Relaxed point defects in Na3LiHf2S6 (C2/m)

Each is one defect in a periodic cell, named by the atoms that it adds and removes. Nearby atoms may have rearranged, and its site needn't be the most stable one. Unless it was free, the lattice is the bulk crystal's, which may come from another functional.

V in place of one Hf atom (Hf7Li4Na12S24V, charge -2, atomic moments summing to 2.5 μB), relaxed in r2SCAN:
48
Lattice="-5.3911 -5.6995 6.3869 -5.3911 5.6995 6.3869 -7.8339 -5.6995 -6.4094" pbc="T T T"
Na -8.867 -3.886 -3.246
S -11.093 -7.71 -1.485
S -7.426 -5.69 -1.515
S -7.821 -2.047 -1.454
S -11.118 -3.643 -1.447
S -4.512 -3.641 -1.439
Na -13.217 -11.374 -0.023
Na -9.92 -5.695 -0.007
Hf -6.613 -3.771 -0.015
Hf -9.928 -1.882 0.012
Hf -3.29 -1.885 -0.042
S -12.008 -9.395 1.441
S -8.711 -7.736 1.427
S -8.713 -3.641 1.413
S -5.401 -2.05 1.421
S -12.027 -2.031 1.399
S -12.35 -5.677 1.497
S -9.057 0.007 1.461
S -2.485 0.005 1.503
Li -14.341 -5.828 3.01
Li -11.047 0.013 3.005
Na -10.979 -7.493 3.156
Na -10.974 -3.906 3.177
Na -4.353 -3.884 3.221
Na -14.261 -1.806 3.174
Na -7.635 -1.792 3.201
Na -7.646 1.793 3.187
Li -4.272 -0.074 3.347
Li -7.57 -5.682 3.351
S -16.127 -5.696 4.856
S -9.557 -5.694 4.898
S -6.605 -3.694 4.922
S -9.9 -2.038 4.933
S -6.265 0.021 4.861
S -13.199 -3.641 4.956
S -6.585 3.672 4.956
Na -11.996 -5.693 6.376
Hf -15.423 -3.688 6.359
Hf -8.583 -3.693 6.385
Hf -12 -1.962 6.375
V -5.388 -1.898 6.385
Na -8.69 -0.003 6.368
Hf -5.394 1.768 6.385
S -10.804 -3.643 7.799
S -7.518 -2.014 7.844
S -7.501 2.054 7.806
S -11.188 0.014 7.874
Na -9.746 -1.801 9.569

V in place of one Hf atom (Hf7Li4Na12S24V, atomic moments summing to 1 μB), loosely relaxed in r2SCAN:
48
Lattice="-5.3911 -5.6995 6.3869 -5.3911 5.6995 6.3869 -7.8339 -5.6995 -6.4094" pbc="T T T"
Na -7.823 -5.691 -6.394
Na -8.842 -3.873 -3.237
S -7.44 -5.669 -1.503
S -11.114 -3.64 -1.461
S -11.2 -7.718 -1.418
S -4.508 -3.627 -1.447
S -7.824 -2.013 -1.444
Na -9.946 -5.686 -0.004
Hf -6.601 -3.728 -0.006
Hf -9.939 -1.929 -0.008
Hf -3.296 -1.903 -0.028
S -12.054 -9.229 1.335
S -8.711 -7.725 1.436
S -12.443 -5.763 1.402
S -8.707 -3.628 1.422
S -12.022 -2.063 1.429
S -5.403 -2.004 1.421
S -9.129 0.024 1.489
S -2.462 0.026 1.486
Li -7.728 -6.002 3.071
Li -14.336 -5.862 3.054
Na -10.985 -7.472 3.173
Na -10.972 -3.937 3.173
Na -4.353 -3.882 3.176
Na -14.284 -1.769 3.17
Na -7.634 -1.77 3.192
Na -7.644 1.766 3.189
Li -10.891 -0.261 3.296
Li -4.316 -0.038 3.252
S -16.145 -5.666 4.88
S -9.467 -5.648 4.88
S -13.225 -3.609 4.94
S -9.909 -2.032 4.936
S -6.191 -0.024 4.915
S -6.595 3.652 4.934
S -6.524 -3.516 5.045
V -5.353 -1.981 6.325
Na -11.996 -5.66 6.357
Hf -15.321 -3.759 6.371
Hf -8.681 -3.715 6.45
Hf -12.016 -1.891 6.364
Na -8.671 0.012 6.38
Hf -5.392 1.872 6.375
S -10.785 -3.615 7.816
S -7.444 -2.016 7.796
S -7.487 2.076 7.813
S -11.184 0.021 7.872
Na -9.721 -1.769 9.586
